Relaxed structures: P6222 NbSi2(10-10) on P4/nmm CaHCl(001)

4 cells of NbSi2(10-10) on 9 of CaHCl(001), with [1-213] along [120]; the film is strained by +4.7% and −1.0% in the plane and −0.5% along its normal. The learned potential PET-MAD placed the film on the substrate, for up to three pairs of terminations. DFT then relaxed up to 6 Å on each side of the interface, with the rest of the substrate held and the rest of the film rigid, and the same atoms of each slab alone.

The interface (54 Ca, 54 Cl, 54 H, 36 Nb and 72 Si atoms), relaxed in r2SCAN+rVV10:
270
Lattice="3.8077 7.6155 0 -15.231 3.8077 0 0 0 46.08" pbc="T T F"
Cl -13.326 3.813 7.104
Cl -9.518 3.813 7.104
Cl -5.71 3.814 7.104
Cl -1.903 3.813 7.104
Cl 1.905 3.814 7.104
Cl -9.518 7.621 7.104
Cl -5.71 7.621 7.104
Cl -1.902 7.621 7.104
Cl 1.905 7.621 7.104
Ca -7.614 1.907 8.252
Ca -3.806 1.907 8.252
Ca 0.002 1.907 8.252
Ca -11.421 5.715 8.252
Ca -7.614 5.715 8.252
Ca -3.806 5.715 8.252
Ca 0.002 5.715 8.252
Ca -11.421 9.522 8.252
Ca -7.614 9.522 8.252
H -0.001 0.002 9.561
H -5.713 1.907 9.561
H -1.905 1.907 9.561
H -11.425 3.809 9.561
H -7.617 3.809 9.561
H -3.809 3.809 9.561
H -0.001 3.809 9.561
H -13.329 5.715 9.561
H -9.521 5.715 9.561
H -5.713 5.715 9.561
H -1.905 5.715 9.561
H 1.902 5.715 9.561
H -11.425 7.617 9.561
H -7.617 7.617 9.561
H -3.809 7.617 9.561
H -0.001 7.617 9.561
H -9.521 9.523 9.561
H -5.713 9.523 9.561
Ca -13.33 3.811 10.873
Ca -9.522 3.81 10.873
Ca -5.714 3.811 10.873
Ca -1.906 3.811 10.873
Ca 1.901 3.81 10.873
Ca -9.522 7.618 10.873
Ca -5.714 7.618 10.873
Ca -1.906 7.618 10.873
Ca 1.901 7.618 10.873
Cl -7.615 1.904 11.932
Cl -3.808 1.904 11.932
Cl 0 1.904 11.932
Cl -11.423 5.712 11.932
Cl -7.615 5.712 11.932
Cl -3.808 5.712 11.932
Cl 0 5.712 11.932
Cl -11.423 9.519 11.932
Cl -7.615 9.519 11.932
Cl -13.327 3.808 13.976
Cl -9.519 3.808 13.976
Cl -5.712 3.808 13.976
Cl -1.904 3.808 13.976
Cl 1.904 3.808 13.976
Cl -9.519 7.615 13.976
Cl -5.712 7.615 13.976
Cl -1.904 7.615 13.976
Cl 1.904 7.615 13.976
Ca -7.615 1.904 15.035
Ca -3.808 1.904 15.035
Ca 0 1.904 15.035
Ca -11.423 5.712 15.035
Ca -7.615 5.712 15.035
Ca -3.808 5.712 15.035
Ca 0 5.712 15.035
Ca -11.423 9.519 15.035
Ca -7.615 9.519 15.035
H 0 0 16.357
H -5.712 1.904 16.357
H -1.904 1.904 16.357
H -11.423 3.808 16.357
H -7.615 3.808 16.357
H -3.808 3.808 16.357
H 0 3.808 16.357
H -13.327 5.712 16.357
H -9.519 5.712 16.357
H -5.712 5.712 16.357
H -1.904 5.712 16.357
H 1.904 5.712 16.357
H -11.423 7.615 16.357
H -7.615 7.615 16.357
H -3.808 7.615 16.357
H 0 7.615 16.357
H -9.519 9.519 16.357
H -5.712 9.519 16.357
Ca -13.327 3.808 17.68
Ca -9.519 3.808 17.68
Ca -5.712 3.808 17.68
Ca -1.904 3.808 17.68
Ca 1.904 3.808 17.68
Ca -9.519 7.615 17.68
Ca -5.712 7.615 17.68
Ca -1.904 7.615 17.68
Ca 1.904 7.615 17.68
Cl -7.615 1.904 18.739
Cl -3.808 1.904 18.739
Cl 0 1.904 18.739
Cl -11.423 5.712 18.739
Cl -7.615 5.712 18.739
Cl -3.808 5.712 18.739
Cl 0 5.712 18.739
Cl -11.423 9.519 18.739
Cl -7.615 9.519 18.739
Cl -13.327 3.808 20.783
Cl -9.519 3.808 20.783
Cl -5.712 3.808 20.783
Cl -1.904 3.808 20.783
Cl 1.904 3.808 20.783
Cl -9.519 7.615 20.783
Cl -5.712 7.615 20.783
Cl -1.904 7.615 20.783
Cl 1.904 7.615 20.783
Ca -7.628 1.91 21.825
Ca -3.833 1.91 21.849
Ca -0.011 1.899 21.835
Ca -11.417 5.7 21.835
Ca -7.612 5.703 21.843
Ca -3.809 5.708 21.834
Ca 0.015 5.704 21.831
Ca -11.392 9.504 21.848
Ca -7.598 9.503 21.827
H -7.626 3.787 23.124
H -3.819 3.804 23.126
H 0.004 3.799 23.13
H -9.53 5.692 23.108
H -5.693 5.707 23.103
H -1.859 5.728 23.146
H -11.405 7.601 23.125
H -7.597 7.613 23.112
H -3.798 7.627 23.137
H -5.706 9.514 23.12
H -5.757 1.897 23.178
H -1.936 1.886 23.172
H -11.426 3.779 23.15
H -13.36 5.679 23.151
H 1.946 5.714 23.172
H -0.004 7.594 23.22
H -9.468 9.515 23.177
H -11.415 11.42 23.227
Ca -9.52 3.821 24.438
Ca -1.922 3.844 24.433
Ca -13.293 7.564 24.429
Ca -5.698 7.572 24.421
Ca -13.267 3.799 24.469
Ca -5.753 3.866 24.473
Ca -9.462 7.535 24.459
Ca -1.96 7.6 24.455
Ca 1.902 7.6 24.483
Cl -7.605 5.699 25.42
Cl -3.932 1.966 25.498
Cl -11.461 5.693 25.5
Cl -3.754 5.71 25.477
Cl -11.275 9.418 25.523
Cl -7.775 1.953 25.613
Cl -0.148 2.01 25.605
Cl 0.166 5.56 25.623
Cl -7.451 9.41 25.598
Nb 0 3.698 27.825
Nb -5.711 9.414 27.833
Nb -4.691 2.728 27.894
Nb -10.558 8.453 27.89
Si -6.214 4.6 28.423
Si -9.021 6.598 28.448
Si -4.285 7.498 28.547
Si -10.956 3.695 28.567
Si -13.78 5.628 28.636
Si -1.471 5.556 28.634
Si 0.513 8.438 28.689
Si -11.935 10.351 28.725
Si -2.347 3.231 28.896
Si -12.891 7.946 28.897
Si -8.111 8.906 28.945
Si -7.125 2.284 28.965
Nb -0.895 1.261 29.819
Nb -8.644 4.245 29.765
Nb -3.913 5.146 29.791
Nb -11.33 6.035 29.798
Nb 0.885 6.115 29.817
Nb -6.591 6.948 29.766
Nb -1.845 7.892 29.77
Nb -9.577 10.912 29.774
Si -4.766 2.729 30.537
Si -0.003 3.688 30.505
Si -10.469 8.455 30.529
Si -5.712 9.401 30.501
Si -10.977 3.762 31.184
Si -6.23 4.714 31.168
Si -13.776 5.515 31.206
Si -1.46 5.669 31.206
Si -9.005 6.472 31.172
Si 3.304 6.627 31.23
Si -4.256 7.421 31.179
Si 0.502 8.369 31.218
Nb -7.146 2.265 31.797
Nb -2.381 3.215 31.805
Nb -12.854 7.968 31.805
Nb -8.09 8.921 31.793
Si -0.807 1.245 32.497
Si -8.714 4.243 32.474
Si -3.968 5.183 32.48
Si -11.267 6.002 32.483
Si 0.801 6.133 32.493
Si -6.519 6.942 32.473
Si -1.771 7.9 32.479
Si -9.657 10.899 32.482
Si -4.763 2.734 33.131
Si -0.002 3.688 33.133
Si -10.471 8.449 33.131
Si -5.713 9.399 33.125
Nb -11.036 3.76 33.902
Nb -6.276 4.711 33.902
Nb -13.717 5.519 33.902
Nb -1.516 5.663 33.902
Nb -8.958 6.471 33.902
Nb 3.243 6.615 33.902
Nb -4.198 7.423 33.902
Nb 0.562 8.375 33.902
Si -7.141 2.259 34.651
Si -2.382 3.211 34.651
Si -12.853 7.971 34.651
Si -8.094 8.923 34.651
Si -0.913 1.24 35.286
Si -8.606 4.232 35.288
Si -3.846 5.184 35.288
Si -11.384 6 35.286
Si 0.913 6.136 35.288
Si -6.624 6.952 35.286
Si -1.865 7.904 35.286
Si -9.558 10.896 35.288
Nb -4.762 2.737 35.899
Nb -0.003 3.689 35.899
Nb -10.474 8.449 35.899
Nb -5.714 9.4 35.899
Si -11.125 3.78 36.547
Si -6.366 4.732 36.547
Si -13.625 5.502 36.547
Si -1.606 5.684 36.547
Si -8.865 6.454 36.547
Si 3.154 6.636 36.547
Si -4.106 7.406 36.547
Si 0.654 8.358 36.547
Si -7.14 2.263 37.352
Si -2.38 3.215 37.352
Si -12.851 7.974 37.352
Si -8.092 8.926 37.352
Nb -0.822 1.245 37.98
Nb -8.701 4.231 37.98
Nb -3.941 5.182 37.98
Nb -11.293 6.004 37.98
Nb 0.818 6.134 37.98
Nb -6.534 6.956 37.98
Nb -1.774 7.908 37.98
Nb -9.653 10.894 37.98
Si -4.768 2.737 38.616
Si -0.008 3.689 38.616
Si -10.479 8.448 38.616
Si -5.72 9.4 38.616
Si -3.126 0.995 39.059
Si -11.158 3.535 39.054
Si -6.398 4.487 39.054
Si -1.639 5.439 39.054
Si -13.598 5.755 39.059
Si 3.121 6.391 39.054
Si -8.838 6.707 39.059
Si -4.078 7.659 39.059

The strained slab of P6222 NbSi2(10-10) alone (36 Nb and 72 Si atoms), relaxed in r2SCAN+rVV10:
108
Lattice="3.8077 7.6155 0 -15.231 3.8077 0 0 0 25.6" pbc="T T F"
Nb -4.744 2.689 7.23
Nb 0.016 3.64 7.23
Nb -10.455 8.4 7.23
Nb -5.695 9.351 7.23
Si -10.984 3.651 7.799
Si -6.224 4.604 7.798
Si -13.729 5.535 7.793
Si -1.465 5.556 7.798
Si -8.969 6.487 7.793
Si -4.209 7.439 7.793
Si 0.55 8.392 7.794
Si -11.936 10.315 7.798
Si -7.123 2.213 8.251
Si -2.364 3.166 8.251
Si -12.835 7.925 8.251
Si -8.075 8.877 8.251
Nb -0.839 1.206 9.064
Nb -8.644 4.177 9.063
Nb -3.885 5.129 9.064
Nb -11.31 5.965 9.064
Nb 0.875 6.081 9.063
Nb -6.55 6.917 9.064
Nb -1.79 7.869 9.064
Nb -9.596 10.841 9.063
Si -4.742 2.691 9.833
Si 0.018 3.643 9.832
Si -10.454 8.403 9.833
Si -5.694 9.355 9.833
Si -10.968 3.718 10.463
Si -6.208 4.669 10.462
Si -13.747 5.473 10.461
Si -1.448 5.621 10.462
Si -8.987 6.425 10.461
Si -4.227 7.376 10.461
Si 0.532 8.328 10.461
Si -11.92 10.381 10.462
Nb -7.122 2.216 11.106
Nb -2.363 3.167 11.106
Nb -12.834 7.927 11.106
Nb -8.074 8.879 11.106
Si -0.782 1.19 11.761
Si -8.702 4.193 11.761
Si -3.943 5.145 11.761
Si -11.253 5.95 11.761
Si 0.817 6.097 11.761
Si -6.494 6.902 11.761
Si -1.734 7.854 11.761
Si -9.654 10.857 11.761
Si -4.742 2.692 12.42
Si 0.017 3.644 12.42
Si -10.454 8.403 12.42
Si -5.694 9.355 12.42
Nb -11.017 3.716 13.188
Nb -6.257 4.668 13.188
Nb -13.698 5.475 13.188
Nb -1.497 5.62 13.188
Nb -8.939 6.427 13.188
Nb 3.262 6.572 13.188
Nb -4.179 7.379 13.188
Nb 0.581 8.331 13.188
Si -7.122 2.216 13.937
Si -2.363 3.168 13.937
Si -12.834 7.927 13.937
Si -8.075 8.879 13.937
Si -0.894 1.197 14.572
Si -8.587 4.189 14.574
Si -3.827 5.141 14.574
Si -11.365 5.956 14.572
Si 0.932 6.093 14.574
Si -6.605 6.908 14.572
Si -1.846 7.86 14.572
Si -9.539 10.852 14.574
Nb -4.743 2.693 15.185
Nb 0.016 3.645 15.185
Nb -10.455 8.405 15.185
Nb -5.695 9.357 15.185
Si -11.106 3.737 15.832
Si -6.347 4.689 15.832
Si -13.606 5.458 15.832
Si -1.587 5.641 15.832
Si -8.846 6.41 15.832
Si 3.173 6.593 15.832
Si -4.087 7.362 15.832
Si 0.673 8.314 15.832
Si -7.121 2.219 16.638
Si -2.361 3.171 16.638
Si -12.832 7.93 16.638
Si -8.073 8.882 16.638
Nb -0.803 1.201 17.266
Nb -8.682 4.187 17.265
Nb -3.922 5.139 17.265
Nb -11.274 5.961 17.266
Nb 0.837 6.091 17.265
Nb -6.515 6.913 17.266
Nb -1.755 7.865 17.266
Nb -9.634 10.85 17.265
Si -4.749 2.693 17.902
Si 0.011 3.645 17.902
Si -10.46 8.405 17.902
Si -5.701 9.357 17.902
Si -3.107 0.951 18.344
Si -11.139 3.491 18.34
Si -6.379 4.443 18.34
Si -1.62 5.395 18.34
Si -13.579 5.711 18.344
Si 3.14 6.347 18.34
Si -8.819 6.663 18.344
Si -4.059 7.615 18.344

The interface (54 Ca, 54 Cl, 54 H, 36 Nb and 72 Si atoms), relaxed in r2SCAN+rVV10:
270
Lattice="3.8077 7.6155 0 -15.231 3.8077 0 0 0 46.08" pbc="T T F"
Cl -13.326 3.813 6.741
Cl -9.518 3.813 6.741
Cl -5.71 3.814 6.741
Cl -1.903 3.813 6.741
Cl 1.905 3.814 6.741
Cl -9.518 7.621 6.741
Cl -5.71 7.621 6.741
Cl -1.902 7.621 6.741
Cl 1.905 7.621 6.741
Ca -7.614 1.907 7.889
Ca -3.806 1.907 7.889
Ca 0.002 1.907 7.889
Ca -11.421 5.715 7.889
Ca -7.614 5.715 7.889
Ca -3.806 5.715 7.889
Ca 0.002 5.715 7.889
Ca -11.421 9.522 7.889
Ca -7.614 9.522 7.889
H -0.001 0.002 9.199
H -5.713 1.907 9.198
H -1.905 1.907 9.198
H -11.425 3.809 9.199
H -7.617 3.809 9.199
H -3.809 3.809 9.199
H -0.001 3.809 9.199
H -13.329 5.715 9.198
H -9.521 5.715 9.198
H -5.713 5.715 9.198
H -1.905 5.715 9.198
H 1.902 5.715 9.198
H -11.425 7.617 9.199
H -7.617 7.617 9.199
H -3.809 7.617 9.199
H -0.001 7.617 9.199
H -9.521 9.523 9.198
H -5.713 9.523 9.198
Ca -13.33 3.811 10.51
Ca -9.522 3.81 10.51
Ca -5.714 3.811 10.51
Ca -1.906 3.811 10.51
Ca 1.901 3.81 10.51
Ca -9.522 7.618 10.51
Ca -5.714 7.618 10.51
Ca -1.906 7.618 10.51
Ca 1.901 7.618 10.51
Cl -7.615 1.904 11.569
Cl -3.808 1.904 11.569
Cl 0 1.904 11.569
Cl -11.423 5.712 11.569
Cl -7.615 5.712 11.569
Cl -3.808 5.712 11.569
Cl 0 5.712 11.569
Cl -11.423 9.519 11.569
Cl -7.615 9.519 11.569
Cl -13.327 3.808 13.613
Cl -9.519 3.808 13.613
Cl -5.712 3.808 13.613
Cl -1.904 3.808 13.613
Cl 1.904 3.808 13.613
Cl -9.519 7.615 13.613
Cl -5.712 7.615 13.613
Cl -1.904 7.615 13.613
Cl 1.904 7.615 13.613
Ca -7.615 1.904 14.673
Ca -3.808 1.904 14.673
Ca 0 1.904 14.673
Ca -11.423 5.712 14.673
Ca -7.615 5.712 14.673
Ca -3.808 5.712 14.673
Ca 0 5.712 14.673
Ca -11.423 9.519 14.673
Ca -7.615 9.519 14.673
H 0 0 15.995
H -5.712 1.904 15.995
H -1.904 1.904 15.995
H -11.423 3.808 15.995
H -7.615 3.808 15.995
H -3.808 3.808 15.995
H 0 3.808 15.995
H -13.327 5.712 15.995
H -9.519 5.712 15.995
H -5.712 5.712 15.995
H -1.904 5.712 15.995
H 1.904 5.712 15.995
H -11.423 7.615 15.995
H -7.615 7.615 15.995
H -3.808 7.615 15.995
H 0 7.615 15.995
H -9.519 9.519 15.995
H -5.712 9.519 15.995
Ca -13.327 3.808 17.317
Ca -9.519 3.808 17.317
Ca -5.712 3.808 17.317
Ca -1.904 3.808 17.317
Ca 1.904 3.808 17.317
Ca -9.519 7.615 17.317
Ca -5.712 7.615 17.317
Ca -1.904 7.615 17.317
Ca 1.904 7.615 17.317
Cl -7.615 1.904 18.377
Cl -3.808 1.904 18.377
Cl 0 1.904 18.377
Cl -11.423 5.712 18.377
Cl -7.615 5.712 18.377
Cl -3.808 5.712 18.377
Cl 0 5.712 18.377
Cl -11.423 9.519 18.377
Cl -7.615 9.519 18.377
Cl -13.327 3.808 20.421
Cl -9.519 3.808 20.421
Cl -5.712 3.808 20.421
Cl -1.904 3.808 20.421
Cl 1.904 3.808 20.421
Cl -9.519 7.615 20.421
Cl -5.712 7.615 20.421
Cl -1.904 7.615 20.421
Cl 1.904 7.615 20.421
Ca -3.809 1.902 21.483
Ca 0 1.904 21.483
Ca -11.425 5.713 21.475
Ca -7.616 5.713 21.479
Ca -3.806 5.715 21.482
Ca -0.001 5.715 21.477
Ca -11.426 9.517 21.475
Ca -7.617 9.517 21.478
Ca -3.805 9.516 21.482
H -5.715 1.899 22.803
H -1.907 1.903 22.778
H -11.426 3.807 22.785
H -7.616 3.808 22.791
H -3.808 3.812 22.782
H 0.003 3.817 22.778
H -13.32 5.713 22.784
H -9.524 5.715 22.798
H -5.713 5.714 22.791
H -1.903 5.72 22.795
H 1.903 5.71 22.787
H -11.423 7.612 22.8
H -7.619 7.614 22.796
H -3.805 7.616 22.805
H -0.006 7.614 22.799
H 3.805 7.607 22.776
H -9.522 9.514 22.788
H -5.712 9.515 22.789
Ca -13.338 3.802 24.081
Ca -9.527 3.803 24.083
Ca -5.706 3.81 24.089
Ca -1.895 3.813 24.076
Ca 1.899 3.814 24.095
Ca -9.523 7.624 24.107
Ca -5.713 7.615 24.102
Ca -1.9 7.609 24.13
Ca 1.905 7.611 24.088
Cl -7.631 1.919 25.23
Cl -3.787 1.923 25.206
Cl 0.001 1.901 25.159
Cl -11.44 5.688 25.232
Cl -7.617 5.71 25.22
Cl -3.817 5.694 25.228
Cl 0.008 5.703 25.236
Cl -11.43 9.535 25.235
Cl -7.618 9.526 25.223
Si -0.988 0.619 28.335
Si 0.861 3.751 28.305
Si -1.935 7.338 28.251
Si -9.617 8.501 28.325
Si -3.909 2.86 28.387
Si -11.442 5.348 28.395
Si -6.681 6.331 28.368
Si -4.855 9.498 28.378
Si -12.466 3.127 28.698
Si -7.669 4.107 28.706
Si -2.873 5.091 28.721
Si 1.827 5.997 28.735
Nb -6.165 2.116 29.39
Nb -1.406 3.064 29.382
Nb -13.948 5.137 29.387
Nb -9.187 6.092 29.389
Nb -4.422 7.057 29.384
Nb -11.884 7.808 29.383
Nb 0.335 8.006 29.385
Nb -7.119 8.767 29.382
Si -10.056 3.621 30.076
Si -5.287 4.587 30.075
Si -0.532 5.536 30.062
Si -11.021 10.284 30.065
Si -1.074 0.862 30.826
Si -3.804 2.571 30.849
Si 0.943 3.542 30.816
Si -6.778 6.584 30.845
Si -2.013 7.512 30.797
Si -9.532 8.295 30.826
Si -4.76 9.23 30.85
Si -11.547 5.64 30.858
Nb -12.438 3.147 31.419
Nb -7.676 4.102 31.424
Nb -2.916 5.06 31.439
Nb 1.843 6.005 31.443
Si -6.098 2.136 32.082
Si -1.337 3.098 32.083
Si -14.017 5.11 32.082
Si -9.252 6.064 32.087
Si -4.492 7.011 32.093
Si -11.812 7.86 32.092
Si 0.262 7.96 32.089
Si -7.054 8.807 32.088
Si -10.056 3.627 32.714
Si -5.299 4.575 32.717
Si -0.538 5.53 32.721
Si -11.005 10.293 32.718
Nb -1.101 0.842 33.497
Nb -3.782 2.602 33.496
Nb 0.977 3.554 33.496
Nb -11.572 5.602 33.497
Nb -6.812 6.554 33.497
Nb -2.052 7.506 33.497
Nb -9.494 8.313 33.496
Nb -4.734 9.265 33.496
Si -12.435 3.15 34.221
Si -7.676 4.102 34.221
Si -2.916 5.054 34.221
Si 1.844 6.006 34.221
Si -6.21 2.106 34.906
Si -1.451 3.058 34.906
Si -13.899 5.147 34.909
Si -9.139 6.099 34.909
Si -4.379 7.051 34.909
Si -11.922 7.818 34.906
Si 0.381 8.003 34.909
Si -7.162 8.77 34.906
Nb -10.057 3.628 35.502
Nb -5.297 4.58 35.502
Nb -0.537 5.532 35.502
Nb -11.009 10.291 35.502
Si -1.164 0.832 36.23
Si -3.717 2.614 36.224
Si 1.042 3.566 36.224
Si -11.635 5.592 36.23
Si -6.875 6.544 36.23
Si -2.116 7.496 36.23
Si -9.429 8.326 36.224
Si -4.669 9.278 36.224
Si -12.438 3.154 36.758
Si -7.678 4.106 36.758
Si -2.918 5.058 36.758
Si 1.841 6.01 36.758
Nb -6.165 2.142 37.597
Nb -1.405 3.094 37.597
Nb -13.953 5.12 37.602
Nb -9.193 6.072 37.602
Nb -4.434 7.023 37.602
Nb -11.876 7.854 37.597
Nb 0.326 7.975 37.602
Nb -7.117 8.806 37.597
Si -10.056 3.629 38.315
Si -5.296 4.581 38.315
Si -0.537 5.533 38.315
Si -11.008 10.292 38.315
Si -1.203 0.791 38.956
Si -3.675 2.658 38.957
Si 1.084 3.61 38.957
Si -11.674 5.551 38.956
Si -6.915 6.503 38.956
Si -2.155 7.454 38.956
Si -9.387 8.37 38.957
Si -4.627 9.322 38.957
Nb -12.435 3.153 39.351
Nb -7.676 4.105 39.351
Nb -2.916 5.057 39.351
Nb 1.844 6.009 39.351

The strained slab of P6222 NbSi2(10-10) alone (36 Nb and 72 Si atoms), relaxed in r2SCAN+rVV10:
108
Lattice="3.8077 7.6155 0 -15.231 3.8077 0 0 0 24" pbc="T T F"
Si -0.978 0.619 6.466
Si -3.907 2.826 6.465
Si 0.853 3.778 6.465
Si -11.45 5.378 6.466
Si -6.69 6.33 6.467
Si -1.93 7.282 6.466
Si -9.619 8.538 6.465
Si -4.859 9.49 6.465
Si -12.439 3.15 6.844
Si -7.679 4.102 6.844
Si -2.92 5.054 6.844
Si 1.84 6.006 6.844
Nb -6.168 2.107 7.498
Nb -1.408 3.059 7.498
Nb -13.949 5.147 7.499
Nb -9.189 6.099 7.498
Nb -4.429 7.051 7.498
Nb -11.879 7.819 7.498
Nb 0.33 8.003 7.498
Nb -7.12 8.771 7.498
Si -10.058 3.627 8.188
Si -5.299 4.579 8.188
Si -0.539 5.531 8.188
Si -11.01 10.29 8.188
Si -1.073 0.868 8.953
Si -3.813 2.579 8.952
Si 0.947 3.531 8.952
Si -11.544 5.628 8.953
Si -6.784 6.58 8.953
Si -2.024 7.532 8.953
Si -9.524 8.291 8.952
Si -4.765 9.243 8.952
Nb -12.438 3.151 9.553
Nb -7.678 4.103 9.553
Nb -2.919 5.055 9.553
Nb 1.841 6.007 9.553
Si -6.099 2.147 10.205
Si -1.339 3.099 10.205
Si -14.016 5.108 10.205
Si -9.256 6.06 10.205
Si -4.496 7.012 10.205
Si -11.811 7.859 10.205
Si 0.264 7.964 10.205
Si -7.051 8.81 10.205
Si -10.057 3.628 10.837
Si -5.298 4.58 10.837
Si -0.538 5.532 10.837
Si -11.009 10.291 10.837
Nb -1.101 0.844 11.614
Nb -3.783 2.603 11.614
Nb 0.977 3.555 11.614
Nb -11.572 5.603 11.614
Nb -6.812 6.555 11.614
Nb -2.053 7.507 11.614
Nb -9.494 8.315 11.614
Nb -4.734 9.267 11.614
Si -12.435 3.151 12.339
Si -7.676 4.103 12.339
Si -2.916 5.055 12.339
Si 1.844 6.007 12.339
Si -6.21 2.108 13.023
Si -1.451 3.059 13.023
Si -13.899 5.149 13.027
Si -9.139 6.101 13.027
Si -4.379 7.053 13.027
Si -11.922 7.819 13.023
Si 0.38 8.005 13.027
Si -7.162 8.771 13.023
Nb -10.057 3.629 13.619
Nb -5.297 4.581 13.619
Nb -0.538 5.533 13.619
Nb -11.009 10.293 13.619
Si -1.164 0.834 14.348
Si -3.717 2.616 14.342
Si 1.042 3.568 14.342
Si -11.635 5.593 14.348
Si -6.876 6.545 14.348
Si -2.116 7.497 14.348
Si -9.429 8.328 14.342
Si -4.67 9.28 14.342
Si -12.438 3.155 14.876
Si -7.678 4.107 14.876
Si -2.919 5.059 14.876
Si 1.841 6.011 14.876
Nb -6.165 2.144 15.715
Nb -1.405 3.096 15.715
Nb -13.953 5.121 15.72
Nb -9.193 6.073 15.72
Nb -4.434 7.025 15.72
Nb -11.877 7.856 15.715
Nb 0.326 7.977 15.72
Nb -7.117 8.807 15.715
Si -10.056 3.63 16.433
Si -5.296 4.582 16.433
Si -0.537 5.534 16.433
Si -11.008 10.294 16.433
Si -1.203 0.792 17.073
Si -3.676 2.66 17.075
Si 1.084 3.612 17.075
Si -11.675 5.552 17.073
Si -6.915 6.504 17.073
Si -2.155 7.456 17.073
Si -9.387 8.372 17.075
Si -4.627 9.323 17.075
Nb -12.435 3.155 17.469
Nb -7.676 4.106 17.469
Nb -2.916 5.058 17.469
Nb 1.844 6.01 17.469
